Relaxed structures: R-3m PdCoO2(01-15) on Fm-3m HfN(100)

5 cells of PdCoO2(01-15) on 10 of HfN(100), with [5-501] along [01-2]; the film is strained by +1.4% and −0.5% in the plane and −0.3% along its normal. The learned potential PET-MAD placed the film on the substrate, for up to three pairs of terminations. DFT then relaxed up to 6 Å on each side of the interface, with the rest of the substrate held and the rest of the film rigid, and the same atoms of each slab alone.

The interface (30 Co, 60 Hf, 60 N, 60 O and 30 Pd atoms), relaxed in r2SCAN+rVV10:
240
Lattice="3.192 9.5759 0 -9.5759 3.192 0 0 0 38.4" pbc="T T F"
N -9.569 3.192 6.981
N -6.377 3.192 6.981
N -3.185 3.192 6.981
N 0.007 3.192 6.981
N -6.377 6.384 6.981
N -3.185 6.384 6.981
N 0.007 6.384 6.981
N -6.377 9.576 6.981
N -3.185 9.576 6.981
N 0.007 9.576 6.981
Hf -4.783 1.596 7.183
Hf -1.591 1.596 7.183
Hf -7.975 4.788 7.183
Hf -4.783 4.788 7.183
Hf -1.591 4.788 7.183
Hf -7.975 7.98 7.183
Hf -4.783 7.98 7.183
Hf -1.591 7.98 7.183
Hf 1.601 7.98 7.183
Hf -4.783 11.172 7.183
N -4.784 1.595 9.321
N -1.592 1.595 9.321
Hf -9.574 3.191 9.342
Hf -6.382 3.191 9.342
Hf -3.19 3.191 9.342
Hf 0.002 3.191 9.342
N -7.976 4.787 9.321
N -4.784 4.787 9.321
N -1.592 4.787 9.321
Hf -6.382 6.383 9.342
Hf -3.19 6.383 9.342
Hf 0.002 6.383 9.342
N -7.976 7.979 9.321
N -4.784 7.979 9.321
N -1.592 7.979 9.321
N 1.6 7.979 9.321
Hf -6.382 9.575 9.342
Hf -3.19 9.575 9.342
Hf 0.002 9.575 9.342
N -4.784 11.171 9.321
N 0 0 11.594
Hf -4.788 1.596 11.594
Hf -1.596 1.596 11.594
N -6.384 3.192 11.594
N -3.192 3.192 11.594
N 0 3.192 11.594
Hf -7.98 4.788 11.594
Hf -4.788 4.788 11.594
Hf -1.596 4.788 11.594
Hf 1.596 4.788 11.594
N -6.384 6.384 11.594
N -3.192 6.384 11.594
N 0 6.384 11.594
Hf -4.788 7.98 11.594
Hf -1.596 7.98 11.594
Hf 1.596 7.98 11.594
N -6.384 9.576 11.594
N -3.192 9.576 11.594
N 0 9.576 11.594
Hf -4.788 11.172 11.594
N -1.593 1.605 13.805
Hf -0.003 3.2 13.848
N -7.987 4.78 13.821
N -4.789 4.78 13.807
N -1.591 4.789 13.849
N 1.582 4.789 13.846
Hf 0.001 6.381 13.848
N -4.793 7.979 13.8
N -1.597 7.973 13.811
N 1.598 7.969 13.822
N -4.793 11.173 13.83
N -1.606 11.17 13.816
Hf -6.387 3.178 13.863
Hf -3.202 3.195 13.887
Hf -6.392 6.375 13.891
Hf -3.193 6.378 13.872
Hf -6.386 9.571 13.861
Hf -3.192 9.584 13.884
Hf 0 9.578 13.881
Hf -6.38 12.759 13.877
Hf -4.787 1.602 16.105
Hf -1.591 1.635 16.082
N 0.003 3.213 16.119
Hf -8 4.784 16.114
Hf -4.822 4.756 16.081
Hf -1.574 4.818 16.135
N -0.008 6.367 16.107
Hf 1.561 7.919 16.111
Hf -4.812 7.984 16.073
Hf -1.552 7.977 16.103
Hf -4.774 11.123 16.117
N -6.379 12.751 16.14
N -6.408 3.167 16.157
N -3.197 3.214 16.188
Hf 1.557 4.793 16.167
N -6.417 6.372 16.196
N -3.198 6.387 16.159
N -6.405 9.557 16.18
N -3.173 9.559 16.185
N 0.015 9.59 16.213
N -1.543 1.781 18.158
N -4.9 7.915 18.155
N -1.46 8.018 18.241
N -4.778 1.606 18.341
N -4.861 4.717 18.261
N -7.942 4.788 18.268
N 1.512 7.867 18.278
Hf 3.073 9.505 18.335
N -4.758 11.089 18.331
N 1.581 4.745 18.386
N -1.632 4.903 18.404
Hf -6.384 6.326 18.392
Hf -3.254 6.452 18.433
Hf -3.239 3.197 18.481
Hf -3.092 9.51 18.519
Hf 0.092 9.593 18.541
Hf -6.392 9.497 18.828
Hf -6.481 3.193 18.851
Hf 0.035 3.21 19.013
Hf -0.046 6.475 19.149
O 1.707 9.938 20.098
O -2.521 3.315 20.417
O -3.825 6.033 20.375
O -6.36 11.025 20.392
O -0.225 4.715 20.544
Co -2.068 5.166 20.518
O -5.139 8.737 20.457
Co -9.209 3.31 20.598
O -1.565 7.007 20.622
Co -3.37 7.867 20.553
O -2.843 9.706 20.587
Co -4.596 10.512 20.595
O 0.519 2.031 20.653
O -7.311 2.825 20.671
Co -1.329 1.951 21.123
Pd 0.326 9.417 21.415
Pd -4.061 2.715 21.55
Pd -5.376 5.306 21.465
Pd 1.699 7.094 21.494
Pd -6.575 7.867 21.564
O -2.017 5.306 22.389
Co -0.252 4.631 22.532
O -3.277 7.898 22.504
O -4.534 10.49 22.453
Co -7.273 2.757 22.602
O -0.771 2.849 22.578
O -9.022 3.455 22.591
Co -8.605 5.291 22.601
Co -1.558 7.137 22.565
Co -2.81 9.729 22.577
O -5.532 1.998 22.688
O -6.833 4.592 22.666
O 0.207 6.44 22.665
O -8.086 7.105 22.664
O -1.101 8.959 22.7
Pd -3.497 4.61 23.545
Pd -4.737 7.173 23.609
Pd 2.271 9.087 23.644
Pd -6.026 9.74 23.573
Pd -2.216 2.083 23.676
O -0.158 4.682 24.418
O -1.435 7.215 24.438
O -2.714 9.792 24.439
O -7.166 2.781 24.455
O -8.44 5.34 24.452
Co -5.427 2.049 24.574
Co -6.697 4.619 24.571
Co 0.32 6.509 24.565
Co -7.974 7.166 24.565
Co -0.97 9.05 24.579
O -3.701 1.301 24.706
O -4.955 3.885 24.695
O -6.233 6.442 24.701
O 0.771 8.335 24.703
O -7.505 8.995 24.693
Pd -0.351 1.394 25.576
Pd -1.628 3.947 25.576
Pd -2.905 6.501 25.576
Pd -4.181 9.054 25.576
Pd -5.458 11.608 25.576
O -5.308 2.108 26.458
O -6.585 4.662 26.458
O 0.438 6.577 26.458
O -7.862 7.215 26.458
O -0.839 9.13 26.458
Co -3.561 1.385 26.58
Co -4.838 3.939 26.58
Co -6.114 6.493 26.58
Co 0.908 8.408 26.58
Co -7.391 9.046 26.58
O -1.816 0.661 26.712
O -3.092 3.215 26.712
O -4.369 5.769 26.712
O -5.646 8.322 26.712
O -6.923 10.876 26.712
Pd 0.241 3.285 27.572
Pd -8.058 3.923 27.572
Pd -1.036 5.838 27.572
Pd -2.312 8.392 27.572
Pd -3.589 10.945 27.572
O -3.443 1.445 28.46
O -4.72 3.998 28.46
O -5.996 6.552 28.46
O 1.026 8.467 28.46
O -7.273 9.105 28.46
Co -1.695 0.722 28.598
Co -2.972 3.276 28.598
Co -4.249 5.829 28.598
Co -5.526 8.383 28.598
Co -6.802 10.936 28.598
O -1.224 2.553 28.712
O -9.523 3.192 28.712
O -2.5 5.107 28.712
O -3.777 7.66 28.712
O -5.054 10.214 28.712
Pd -6.242 3.237 29.539
Pd 0.781 5.153 29.539
Pd -7.518 5.791 29.539
Pd -0.496 7.706 29.539
Pd -1.773 10.26 29.539
O -1.522 0.811 30.496
Co -1.021 2.657 30.549
Co -9.32 3.296 30.549
O -2.798 3.364 30.496
Co -2.298 5.211 30.549
O -4.075 5.918 30.496
Co -3.575 7.764 30.549
O -5.352 8.471 30.496
Co -4.852 10.318 30.549
O -6.629 11.025 30.496
O -0.619 4.453 30.746
O -8.918 5.091 30.746
O -1.896 7.007 30.746
O -3.173 9.56 30.746
O -4.45 12.114 30.746
Pd -4.422 2.555 31.407
Pd -5.699 5.108 31.407
Pd 1.324 7.023 31.407
Pd -6.976 7.662 31.407
Pd 0.047 9.577 31.407

The strained slab of R-3m PdCoO2(01-15) alone (30 Co, 60 O and 30 Pd atoms), relaxed in r2SCAN+rVV10:
120
Lattice="3.192 9.5759 0 -9.5759 3.192 0 0 0 24" pbc="T T F"
O -1.362 0.878 6.544
O -2.639 3.431 6.544
O -3.916 5.985 6.544
O -5.193 8.539 6.544
O -6.469 11.092 6.544
Co -0.958 2.675 6.733
Co -9.257 3.314 6.733
Co -2.235 5.229 6.733
Co -3.512 7.783 6.733
Co -4.789 10.336 6.733
O -7.509 2.592 6.769
O -0.487 4.507 6.769
O -8.786 5.146 6.769
O -1.764 7.061 6.769
O -3.04 9.614 6.769
Pd -4.046 2.727 7.69
Pd -5.323 5.281 7.69
Pd 1.699 7.196 7.69
Pd -6.6 7.835 7.69
Pd 0.422 9.75 7.69
O -0.769 2.77 8.549
O -9.068 3.409 8.549
O -2.045 5.324 8.549
O -3.322 7.877 8.549
O -4.599 10.431 8.549
Co -7.324 2.685 8.625
Co -0.301 4.6 8.625
Co -8.601 5.238 8.625
Co -1.578 7.153 8.625
Co -2.855 9.707 8.625
O -5.573 1.964 8.758
O -6.85 4.518 8.758
O 0.173 6.433 8.758
O -8.126 7.071 8.758
O -1.104 8.986 8.758
Pd -2.234 2.037 9.662
Pd -3.511 4.591 9.662
Pd -4.787 7.144 9.662
Pd 2.235 9.06 9.662
Pd -6.064 9.698 9.662
O -7.197 2.748 10.529
O -0.174 4.663 10.529
O -8.473 5.301 10.529
O -1.451 7.216 10.529
O -2.728 9.77 10.529
Co -5.456 2.022 10.639
Co -6.733 4.576 10.639
Co 0.289 6.491 10.639
Co -8.01 7.129 10.639
Co -0.988 9.044 10.639
O -3.705 1.302 10.771
O -4.982 3.855 10.771
O -6.259 6.409 10.771
O 0.763 8.324 10.771
O -7.536 8.962 10.771
Pd -0.368 1.373 11.648
Pd -1.645 3.927 11.648
Pd -2.922 6.481 11.648
Pd -4.199 9.034 11.648
Pd -5.475 11.588 11.648
O -5.325 2.088 12.53
O -6.602 4.641 12.53
O 0.42 6.557 12.53
O -7.879 7.195 12.53
O -0.856 9.11 12.53
Co -3.578 1.365 12.652
Co -4.855 3.919 12.652
Co -6.132 6.472 12.652
Co 0.891 8.387 12.652
Co -7.408 9.026 12.652
O -1.833 0.641 12.784
O -3.11 3.195 12.784
O -4.387 5.748 12.784
O -5.663 8.302 12.784
O -6.94 10.855 12.784
Pd 0.224 3.264 13.644
Pd -8.075 3.903 13.644
Pd -1.053 5.818 13.644
Pd -2.33 8.372 13.644
Pd -3.606 10.925 13.644
O -3.46 1.424 14.533
O -4.737 3.978 14.533
O -6.014 6.531 14.533
O 1.009 8.447 14.533
O -7.29 9.085 14.533
Co -1.712 0.702 14.671
Co -2.989 3.255 14.671
Co -4.266 5.809 14.671
Co -5.543 8.363 14.671
Co -6.82 10.916 14.671
O -1.241 2.533 14.785
O -2.518 5.087 14.785
O -3.794 7.64 14.785
O -5.071 10.194 14.785
O -6.348 12.747 14.785
Pd -6.259 3.217 15.611
Pd 0.763 5.132 15.611
Pd -7.536 5.771 15.611
Pd -0.513 7.686 15.611
Pd -1.79 10.239 15.611
O -1.539 0.79 16.568
Co -1.038 2.637 16.622
Co -9.338 3.275 16.622
O -2.815 3.344 16.568
Co -2.315 5.191 16.622
O -4.092 5.897 16.568
Co -3.592 7.744 16.622
O -5.369 8.451 16.568
Co -4.869 10.298 16.622
O -6.646 11.005 16.568
O -0.636 4.433 16.818
O -8.936 5.071 16.818
O -1.913 6.986 16.818
O -3.19 9.54 16.818
O -4.467 12.094 16.818
Pd -4.439 2.534 17.48
Pd -5.716 5.088 17.48
Pd 1.306 7.003 17.48
Pd -6.993 7.641 17.48
Pd 0.03 9.557 17.48

The interface (30 Co, 60 Hf, 60 N, 60 O and 30 Pd atoms), relaxed in r2SCAN+rVV10:
240
Lattice="3.192 9.5759 0 -9.5759 3.192 0 0 0 38.4" pbc="T T F"
N -9.569 3.192 6.968
N -6.377 3.192 6.968
N -3.185 3.192 6.968
N 0.007 3.192 6.968
N -6.377 6.384 6.968
N -3.185 6.384 6.968
N 0.007 6.384 6.968
N -6.377 9.576 6.968
N -3.185 9.576 6.968
N 0.007 9.576 6.968
Hf -4.783 1.596 7.169
Hf -1.591 1.596 7.169
Hf -7.975 4.788 7.169
Hf -4.783 4.788 7.169
Hf -1.591 4.788 7.169
Hf -7.975 7.98 7.169
Hf -4.783 7.98 7.169
Hf -1.591 7.98 7.169
Hf 1.601 7.98 7.169
Hf -4.783 11.172 7.169
N -4.784 1.595 9.307
N -1.592 1.595 9.307
Hf -9.574 3.191 9.328
Hf -6.382 3.191 9.328
Hf -3.19 3.191 9.328
Hf 0.002 3.191 9.328
N -7.976 4.787 9.307
N -4.784 4.787 9.307
N -1.592 4.787 9.307
Hf -6.382 6.383 9.328
Hf -3.19 6.383 9.328
Hf 0.002 6.383 9.328
N -7.976 7.979 9.307
N -4.784 7.979 9.307
N -1.592 7.979 9.307
N 1.6 7.979 9.307
Hf -6.382 9.575 9.328
Hf -3.19 9.575 9.328
Hf 0.002 9.575 9.328
N -4.784 11.171 9.307
N 0 0 11.58
Hf -4.788 1.596 11.58
Hf -1.596 1.596 11.58
N -6.384 3.192 11.58
N -3.192 3.192 11.58
N 0 3.192 11.58
Hf -7.98 4.788 11.58
Hf -4.788 4.788 11.58
Hf -1.596 4.788 11.58
Hf 1.596 4.788 11.58
N -6.384 6.384 11.58
N -3.192 6.384 11.58
N 0 6.384 11.58
Hf -4.788 7.98 11.58
Hf -1.596 7.98 11.58
Hf 1.596 7.98 11.58
N -6.384 9.576 11.58
N -3.192 9.576 11.58
N 0 9.576 11.58
Hf -4.788 11.172 11.58
N -4.788 1.611 13.832
N -1.599 1.6 13.808
N -7.977 4.79 13.81
N -4.788 4.788 13.813
N -1.596 4.792 13.798
Hf -6.371 6.389 13.819
N -7.972 7.989 13.837
N -4.798 7.987 13.819
N -1.598 7.981 13.809
N 1.601 7.981 13.796
Hf -6.381 9.577 13.827
N -4.79 11.17 13.803
Hf -6.376 3.191 13.867
Hf -3.19 3.187 13.854
Hf -0.003 3.194 13.871
Hf -3.199 6.387 13.864
Hf -0.002 6.399 13.859
Hf -3.186 9.576 13.877
Hf -0.005 9.596 13.871
Hf 3.18 9.577 13.853
N -6.382 6.379 16.042
N -0.008 0.007 16.142
Hf -4.745 1.598 16.145
Hf -1.62 1.596 16.082
N 0.022 3.208 16.145
Hf -7.947 4.813 16.08
Hf -4.787 4.822 16.112
Hf -1.625 4.775 16.066
N 0.006 6.381 16.127
Hf -4.815 7.946 16.138
Hf -7.896 7.978 16.135
Hf -1.594 8.029 16.082
Hf 1.594 8.014 16.069
N -6.39 9.588 16.081
Hf -4.83 11.161 16.079
N -6.376 3.188 16.157
N -3.195 3.204 16.155
N -3.18 6.394 16.199
N -3.215 9.594 16.217
N 0.003 9.594 16.208
N -8.073 4.682 18.192
N -1.571 4.745 18.218
N -1.624 8.003 18.244
N 1.59 7.994 18.221
N -4.859 11.173 18.249
N -4.726 1.66 18.347
Hf 0.021 3.177 18.323
N -4.749 4.815 18.305
N 1.615 4.895 18.312
Hf 0.036 6.403 18.308
N -4.84 8.013 18.256
N -1.571 1.651 18.395
Hf -6.365 3.263 18.39
Hf -3.047 6.349 18.519
Hf -3.393 9.558 18.463
Hf -6.376 12.737 18.504
Hf -3.179 3.293 18.806
Hf 0.068 9.585 18.788
Hf -6.486 9.637 18.932
Hf -5.795 6.417 19.503
Pd 0.57 4.721 20.296
Pd -7.905 5.279 20.259
Pd -1.023 7.588 20.282
Pd -2.007 10.272 20.37
O 0.995 9.852 20.713
O -3.348 2.931 20.81
Pd -6.593 2.955 20.768
O -7.145 10.359 20.773
O -5.883 7.972 20.854
Co 2.781 9.064 20.95
O -4.686 5.526 21.032
Co -1.636 2.109 21.13
Co -2.908 4.757 21.083
Co -5.355 9.771 21.139
Co -4.063 7.288 21.159
O -0.001 1.294 21.343
O -1.15 3.985 21.29
O -3.594 9.135 21.336
O -2.419 6.516 21.412
O -5.105 11.578 21.364
Pd 0.961 6.633 22.149
Pd -7.315 7.267 22.241
Pd -0.267 9.192 22.218
Pd -4.67 2.282 22.358
Pd -6.057 4.859 22.366
O -1.528 2.219 23.042
O -2.762 4.781 23.142
Co 0.212 1.458 23.224
Co -1.03 4.059 23.199
O -4.024 7.38 23.174
O 2.959 9.219 23.182
O -5.296 9.882 23.175
O 0.732 3.325 23.329
O -0.525 5.899 23.342
Co -2.294 6.609 23.264
Co -3.535 9.188 23.25
Co -4.886 11.711 23.253
O -7.589 3.992 23.373
O -1.775 8.458 23.37
O -3.057 11.044 23.373
Pd -2.932 1.491 24.24
Pd -4.192 4.094 24.308
Pd -5.478 6.661 24.304
Pd 1.547 8.518 24.31
Pd -6.766 9.168 24.267
O 0.38 1.583 25.114
O -0.891 4.125 25.097
O -2.154 6.689 25.141
O -3.427 9.25 25.132
O -4.711 11.797 25.132
Co 0.855 3.408 25.231
Co -7.448 4.053 25.25
Co -0.414 5.958 25.241
Co -1.684 8.518 25.253
Co -2.963 11.082 25.251
O -5.694 3.34 25.382
O 1.325 5.236 25.367
O -6.973 5.888 25.376
O 0.05 7.784 25.384
O -1.211 10.351 25.376
Pd -1.078 0.847 26.256
Pd -2.355 3.401 26.256
Pd -3.632 5.954 26.256
Pd -4.908 8.508 26.256
Pd -6.185 11.061 26.256
O 0.988 3.477 27.13
O -7.311 4.116 27.13
O -0.289 6.031 27.13
O -1.565 8.584 27.13
O -2.842 11.138 27.13
Co -5.563 3.393 27.263
Co 1.459 5.308 27.263
Co -6.84 5.946 27.263
Co 0.182 7.862 27.263
Co -1.095 10.415 27.263
O -3.826 2.665 27.379
O -5.102 5.218 27.379
O 1.92 7.133 27.379
O -6.379 7.772 27.379
O 0.643 9.687 27.379
Pd -0.485 2.739 28.242
Pd -8.784 3.378 28.242
Pd -1.761 5.293 28.242
Pd -3.038 7.846 28.242
Pd -4.315 10.4 28.242
O -5.446 3.454 29.155
O 1.577 5.369 29.155
O -6.723 6.007 29.155
O 0.3 7.922 29.155
O -0.977 10.476 29.155
Co -3.698 2.731 29.285
Co -4.975 5.285 29.285
Co 2.047 7.2 29.285
Co -6.252 7.838 29.285
Co 0.77 9.754 29.285
O -1.959 2.004 29.36
O -3.236 4.558 29.36
O -4.513 7.111 29.36
O 2.509 9.026 29.36
O -5.79 9.665 29.36
Pd -6.972 2.688 30.217
Pd 0.05 4.604 30.217
Pd -8.249 5.242 30.217
Pd -1.226 7.157 30.217
Pd -2.503 9.711 30.217
O -3.482 2.84 31.138
O -4.758 5.394 31.138
O 2.264 7.309 31.138
O -6.035 7.948 31.138
O 0.987 9.863 31.138
Co -1.745 2.114 31.171
Co -3.021 4.667 31.171
Co -4.298 7.221 31.171
Co 2.724 9.136 31.171
Co -5.575 9.774 31.171
O -0.07 1.353 31.381
O -1.346 3.907 31.381
O -2.623 6.46 31.381
O -3.9 9.014 31.381
O -5.177 11.568 31.381

The strained slab of R-3m PdCoO2(01-15) alone (30 Co, 60 O and 30 Pd atoms), relaxed in r2SCAN+rVV10:
120
Lattice="3.192 9.5759 0 -9.5759 3.192 0 0 0 24" pbc="T T F"
Pd -6.551 2.924 6.516
Pd 0.472 4.839 6.516
Pd -7.828 5.478 6.516
Pd -0.806 7.393 6.516
Pd -2.082 9.946 6.516
O -3.33 2.939 7.21
O -4.606 5.493 7.21
O 2.416 7.408 7.21
O -5.883 8.046 7.21
O 1.139 9.962 7.21
O 0.126 1.475 7.439
Co -1.65 2.183 7.398
O -1.151 4.028 7.439
Co -2.927 4.736 7.398
O -2.428 6.582 7.439
Co -4.204 7.29 7.398
O -3.705 9.136 7.439
Co 2.818 9.205 7.398
Co -5.481 9.844 7.398
O -4.982 11.689 7.439
Pd -4.736 2.236 8.392
Pd -6.013 4.79 8.392
Pd 1.01 6.705 8.392
Pd -7.289 7.343 8.392
Pd -0.267 9.258 8.392
O -1.445 2.285 9.229
O -2.722 4.839 9.229
O -3.999 7.392 9.229
O 3.023 9.308 9.229
O -5.276 9.946 9.229
Co 0.298 1.561 9.337
Co -0.979 4.114 9.337
Co -2.256 6.668 9.337
Co -3.533 9.222 9.337
Co -4.81 11.775 9.337
O 0.772 3.394 9.468
O -7.527 4.032 9.468
O -0.505 5.948 9.468
O -1.781 8.501 9.468
O -3.058 11.055 9.468
Pd -2.913 1.551 10.358
Pd -4.189 4.105 10.358
Pd -5.466 6.658 10.358
Pd 1.556 8.574 10.358
Pd -6.743 9.212 10.358
O 0.42 1.622 11.224
O -0.857 4.175 11.224
O -2.133 6.729 11.224
O -3.41 9.283 11.224
O -4.687 11.836 11.224
Co 0.89 3.453 11.349
Co -7.41 4.091 11.349
Co -0.387 6.006 11.349
Co -1.664 8.56 11.349
Co -2.941 11.113 11.349
O -5.662 3.369 11.473
O 1.36 5.284 11.473
O -6.939 5.922 11.473
O 0.084 7.837 11.473
O -1.193 10.391 11.473
Pd -1.053 0.885 12.356
Pd -2.329 3.438 12.356
Pd -3.606 5.992 12.356
Pd -4.883 8.546 12.356
Pd -6.16 11.099 12.356
O 1.013 3.515 13.23
O -7.286 4.153 13.23
O -0.263 6.068 13.23
O -1.54 8.622 13.23
O -2.817 11.175 13.23
Co -5.538 3.43 13.363
Co 1.484 5.346 13.363
Co -6.815 5.984 13.363
Co 0.207 7.899 13.363
Co -1.069 10.453 13.363
O -3.8 2.702 13.479
O -5.077 5.256 13.479
O 1.945 7.171 13.479
O -6.354 7.809 13.479
O 0.668 9.725 13.479
Pd -0.459 2.777 14.342
Pd -8.758 3.415 14.342
Pd -1.736 5.33 14.342
Pd -3.013 7.884 14.342
Pd -4.29 10.438 14.342
O -5.42 3.491 15.255
O 1.602 5.406 15.255
O -6.697 6.045 15.255
O 0.325 7.96 15.255
O -0.952 10.514 15.255
Co -3.673 2.769 15.385
Co -4.95 5.322 15.385
Co 2.072 7.238 15.385
Co -6.227 7.876 15.385
Co 0.796 9.791 15.385
O -1.934 2.042 15.46
O -3.211 4.595 15.46
O -4.488 7.149 15.46
O 2.535 9.064 15.46
O -5.765 9.703 15.46
Pd -6.947 2.726 16.317
Pd 0.076 4.641 16.317
Pd -8.223 5.28 16.317
Pd -1.201 7.195 16.317
Pd -2.478 9.748 16.317
O -3.456 2.878 17.238
O -4.733 5.432 17.238
O 2.289 7.347 17.238
O -6.01 7.985 17.238
O 1.013 9.9 17.238
Co -1.719 2.151 17.271
Co -2.996 4.705 17.271
Co -4.273 7.258 17.271
Co 2.75 9.173 17.271
Co -5.55 9.812 17.271
O -0.044 1.391 17.481
O -1.321 3.944 17.481
O -2.598 6.498 17.481
O -3.875 9.052 17.481
O -5.152 11.605 17.481
